Relaxed surfaces of TiSnO4 (Cmmm)

Miller indices refer to the conventional cell with roughly a = 6.5 Å, b = 6.6 Å, c = 3.1 Å. A slab's termination, or an adsorbate's site, needn't be the most stable one. Unless it was free, the lattice is the bulk crystal's, which may come from another functional.

A (100) slab (20 O, 5 Sn and 5 Ti atoms), relaxed in r2SCAN with the first 16 atoms held:
30
Lattice="3.0714 0 0 0 6.6186 0 0 0 30.4723" pbc="T T F"
Sn 1.536 0 11.915
O 0 1.344 11.915
Ti 0 3.309 11.915
O 0 5.274 11.915
O 1.536 3.309 13.157
O 1.536 0 13.993
Ti 0 0 15.236
O 0 1.965 15.236
Sn 1.536 3.309 15.236
O 0 4.654 15.236
O 1.536 0 16.479
O 1.536 3.309 17.315
Sn 1.536 0 18.558
O 0 1.344 18.558
Ti 0 3.309 18.558
O 0 5.274 18.558
O 1.536 0 7.409
Ti 0 0 8.441
O 0 2.034 8.362
O 0 4.584 8.362
Sn 1.536 3.309 8.668
O 1.536 0 9.862
O 1.536 3.309 10.66
O 1.536 3.309 19.812
O 1.536 0 20.61
Sn 1.536 3.309 21.804
Ti 0 0 22.031
O 0 2.034 22.111
O 0 4.584 22.111
O 1.536 0 23.063

A (110) slab (12 O, 3 Sn and 3 Ti atoms), relaxed in r2SCAN with the first 6 atoms held:
18
Lattice="3.0714 0 0 0 4.6888 0 0 0 28.2516" pbc="T T F"
O 1.536 0.863 12.039
Ti 0 4.671 12.916
O 1.536 3.791 13.793
O 0 1.369 14.308
Sn 1.536 2.318 15.26
O 0 3.267 16.213
O 1.536 0.609 7.344
Ti 0 0.087 8.258
O 1.536 3.619 9.033
O 0 1.295 9.661
Sn 1.536 2.342 10.574
O 0 3.273 11.533
O 1.536 0.859 16.752
Ti 0 4.66 17.614
O 1.536 3.732 18.459
O 0 1.227 19.089
Sn 1.536 2.363 19.966
O 0 2.956 21.049

A (310) slab (20 O, 5 Sn and 5 Ti atoms), relaxed in r2SCAN with the first 12 atoms held:
30
Lattice="3.0714 0 0 0 10.4689 0 0 0 25.7553" pbc="T T F"
O 0 8.14 11.252
O 1.536 2.479 11.55
Sn 1.536 9.415 11.679
O 1.536 5.882 11.807
O 0 0.221 12.105
Ti 0 2.084 12.729
O 0 3.948 13.352
O 1.536 8.755 13.65
Sn 1.536 5.223 13.779
O 1.536 1.69 13.907
O 0 6.498 14.205
Ti 0 8.361 14.829
O 1.536 0.061 7.412
Ti 0 0.1 8.466
O 0 1.967 8.909
O 1.536 6.661 9.489
Sn 1.536 3.144 9.676
O 0 4.396 9.704
O 1.536 10.102 9.748
Ti 0 6.388 10.515
O 0 10.241 15.582
O 1.536 4.54 15.697
Sn 1.536 1.1 15.839
O 1.536 8.023 16.005
O 0 2.166 16.534
Ti 0 4.231 17.094
O 0 6.092 17.704
O 1.536 3.843 18.047
Sn 1.536 7.456 17.981
O 0 8.52 18.643

A (010) slab (20 O, 5 Sn and 5 Ti atoms), relaxed in r2SCAN with the first 16 atoms held:
30
Lattice="3.0714 0 0 0 6.6433 0 0 0 30.6263" pbc="T T F"
Ti 0 0 12.004
O 1.536 1.243 12.004
Sn 1.536 3.322 12.004
O 1.536 5.4 12.004
O 0 3.322 13.348
O 0 0 13.969
Sn 1.536 0 15.313
O 1.536 2.079 15.313
Ti 0 3.322 15.313
O 1.536 4.565 15.313
O 0 0 16.658
O 0 3.322 17.278
Ti 0 0 18.622
O 1.536 1.243 18.622
Sn 1.536 3.322 18.622
O 1.536 5.4 18.622
O 0 0 7.355
Sn 1.536 0 8.565
O 1.536 2.137 8.596
O 1.536 4.507 8.596
Ti 0 3.322 8.809
O 0 0 10.067
O 0 3.322 10.646
O 0 3.322 19.98
O 0 0 20.559
Ti 0 3.322 21.818
O 1.536 2.137 22.03
O 1.536 4.507 22.03
Sn 1.536 0 22.062
O 0 0 23.272
